Relaxed crystal structures

Lu3SbO7 (Cmcm), relaxed in r2SCANh:
{"group": "Cmcm", "cell": {"a": 7.308, "b": 10.309, "c": 7.331}, "sites": [["Lu", "4a", 0, 0, 0], ["Lu", "8g", 0.2337, 0.2657, 0.25], ["Sb", "4b", 0, 0.5, 0], ["O", "4c", 0, 0.1381, 0.25], ["O", "4c", 0, 0.4286, 0.25], ["O", "4c", 0, 0.8694, 0.25], ["O", "16h", 0.1981, 0.3747, 0.5312]]}

Lu12NbSb3O28 (C2/m), relaxed in r2SCANh:
{"group": "C2/m", "cell": {"a": 17.925, "b": 7.3, "c": 10.304, "beta": 125.03}, "sites": [["Lu", "2a", 0, 0, 0], ["Lu", "2d", 0, 0.5, 0.5], ["Lu", "4i", 0.2503, 0, 0.2501], ["Lu", "8j", 0.1251, 0.2334, 0.3909], ["Lu", "8j", 0.1247, 0.2667, 0.891], ["Nb", "2b", 0, 0.5, 0], ["Sb", "2c", 0, 0, 0.5], ["Sb", "4i", 0.2494, 0, 0.75], ["O", "4i", 0.1254, 0, 0.263], ["O", "4i", 0.1249, 0, 0.5533], ["O", "4i", 0.1249, 0, 0.9946], ["O", "4i", 0.374, 0, 0.9451], ["O", "4i", 0.375, 0, 0.5056], ["O", "4i", 0.3756, 0, 0.237], ["O", "8j", 0.0158, 0.1983, 0.6409], ["O", "8j", 0.0163, 0.3017, 0.1418], ["O", "8j", 0.2336, 0.1989, 0.8592], ["O", "8j", 0.2345, 0.302, 0.3596]]}

Lu12BiSb3O28 (C2/m), relaxed in r2SCANh:
{"group": "C2/m", "cell": {"a": 17.947, "b": 7.331, "c": 10.34, "beta": 124.82}, "sites": [["Lu", "2a", 0, 0, 0], ["Lu", "2d", 0, 0.5, 0.5], ["Lu", "4i", 0.2501, 0, 0.2504], ["Lu", "8j", 0.126, 0.2323, 0.8591], ["Lu", "8j", 0.1257, 0.265, 0.3619], ["Bi", "2b", 0, 0.5, 0], ["Sb", "2c", 0, 0, 0.5], ["Sb", "4i", 0.2492, 0, 0.7483], ["O", "4i", 0.1249, 0, 0.696], ["O", "4i", 0.1263, 0, 0.2568], ["O", "4i", 0.1276, 0, 0.9889], ["O", "4i", 0.3713, 0, 0.7918], ["O", "4i", 0.3753, 0, 0.2437], ["O", "4i", 0.3759, 0, 0.5131], ["O", "8j", 0.0141, 0.2894, 0.8854], ["O", "8j", 0.0153, 0.1975, 0.3905], ["O", "8j", 0.233, 0.1997, 0.6089], ["O", "8j", 0.2335, 0.3043, 0.1083]]}

Lu3SbO7 (Cmcm), relaxed in HSEsol:
{"group": "Cmcm", "cell": {"a": 7.265, "b": 10.254, "c": 7.298}, "sites": [["Lu", "4a", 0, 0, 0], ["Lu", "8g", 0.2337, 0.2658, 0.25], ["Sb", "4b", 0, 0.5, 0], ["O", "4c", 0, 0.1376, 0.25], ["O", "4c", 0, 0.4283, 0.25], ["O", "4c", 0, 0.8694, 0.25], ["O", "16h", 0.1985, 0.3747, 0.531]]}

Lu11HfSb3SiO28 (C2/m), relaxed in HSEsol:
{"group": "C2/m", "cell": {"a": 17.588, "b": 7.165, "c": 10.181, "beta": 125.03}, "sites": [["Hf", "2a", 0, 0, 0], ["Lu", "2d", 0, 0.5, 0.5], ["Lu", "4i", 0.2528, 0, 0.2509], ["Lu", "8j", 0.1216, 0.2377, 0.383], ["Lu", "8j", 0.1222, 0.2718, 0.8951], ["Si", "2b", 0, 0.5, 0], ["Sb", "2c", 0, 0, 0.5], ["Sb", "4i", 0.2531, 0, 0.752], ["O", "4i", 0.1124, 0, 0.2443], ["O", "4i", 0.1258, 0, 0.5516], ["O", "4i", 0.116, 0, 0.9906], ["O", "4i", 0.3813, 0, 0.9428], ["O", "4i", 0.3748, 0, 0.5048], ["O", "4i", 0.374, 0, 0.2356], ["O", "8j", 0.0165, 0.201, 0.6423], ["O", "8j", 0.0163, 0.3156, 0.1326], ["O", "8j", 0.2358, 0.1991, 0.8627], ["O", "8j", 0.2354, 0.294, 0.3603]]}

Lu12Sb3PO28 (C2/m), relaxed in r2SCANh:
{"group": "C2/m", "cell": {"a": 17.65, "b": 7.249, "c": 10.208, "beta": 124.84}, "sites": [["Lu", "2a", 0, 0, 0], ["Lu", "2d", 0, 0.5, 0.5], ["Lu", "4i", 0.2497, 0, 0.2505], ["Lu", "8j", 0.1232, 0.2296, 0.3944], ["Lu", "8j", 0.1231, 0.262, 0.8854], ["Sb", "2b", 0, 0.5, 0], ["Sb", "4i", 0.2469, 0, 0.7483], ["P", "2c", 0, 0, 0.5], ["O", "4i", 0.116, 0, 0.5566], ["O", "4i", 0.1254, 0, 0.9956], ["O", "4i", 0.1263, 0, 0.265], ["O", "4i", 0.3743, 0, 0.9454], ["O", "4i", 0.3772, 0, 0.5089], ["O", "4i", 0.3807, 0, 0.2431], ["O", "8j", 0.0158, 0.3001, 0.1429], ["O", "8j", 0.0185, 0.1698, 0.6315], ["O", "8j", 0.236, 0.203, 0.8616], ["O", "8j", 0.2369, 0.3036, 0.364]]}

Lu12TaSb3O28 (C2/m), relaxed in r2SCANh:
{"group": "C2/m", "cell": {"a": 17.921, "b": 7.303, "c": 10.307, "beta": 125.02}, "sites": [["Lu", "2a", 0, 0, 0], ["Lu", "2d", 0, 0.5, 0.5], ["Lu", "4i", 0.2503, 0, 0.2502], ["Lu", "8j", 0.125, 0.2334, 0.3907], ["Lu", "8j", 0.1247, 0.2665, 0.8909], ["Ta", "2b", 0, 0.5, 0], ["Sb", "2c", 0, 0, 0.5], ["Sb", "4i", 0.2493, 0, 0.7498], ["O", "4i", 0.1248, 0, 0.5531], ["O", "4i", 0.1249, 0, 0.9947], ["O", "4i", 0.1255, 0, 0.2631], ["O", "4i", 0.3742, 0, 0.9443], ["O", "4i", 0.3751, 0, 0.5055], ["O", "4i", 0.3755, 0, 0.2367], ["O", "8j", 0.0159, 0.1982, 0.641], ["O", "8j", 0.0163, 0.3016, 0.1422], ["O", "8j", 0.2338, 0.1985, 0.8594], ["O", "8j", 0.2345, 0.302, 0.3596]]}

Lu12Sb3AsO28 (C2/m), relaxed in r2SCANh:
{"group": "C2/m", "cell": {"a": 17.764, "b": 7.27, "c": 10.25, "beta": 124.89}, "sites": [["Lu", "2a", 0, 0, 0], ["Lu", "2d", 0, 0.5, 0.5], ["Lu", "4i", 0.2499, 0, 0.2505], ["Lu", "8j", 0.124, 0.2313, 0.3929], ["Lu", "8j", 0.1241, 0.2638, 0.8882], ["Sb", "2b", 0, 0.5, 0], ["Sb", "4i", 0.2483, 0, 0.7491], ["As", "2c", 0, 0, 0.5], ["O", "4i", 0.1202, 0, 0.5557], ["O", "4i", 0.1253, 0, 0.9955], ["O", "4i", 0.1258, 0, 0.2642], ["O", "4i", 0.3746, 0, 0.9456], ["O", "4i", 0.3764, 0, 0.5076], ["O", "4i", 0.3786, 0, 0.2407], ["O", "8j", 0.0156, 0.3008, 0.1421], ["O", "8j", 0.0173, 0.1822, 0.6363], ["O", "8j", 0.2354, 0.201, 0.8609], ["O", "8j", 0.2359, 0.3028, 0.3623]]}
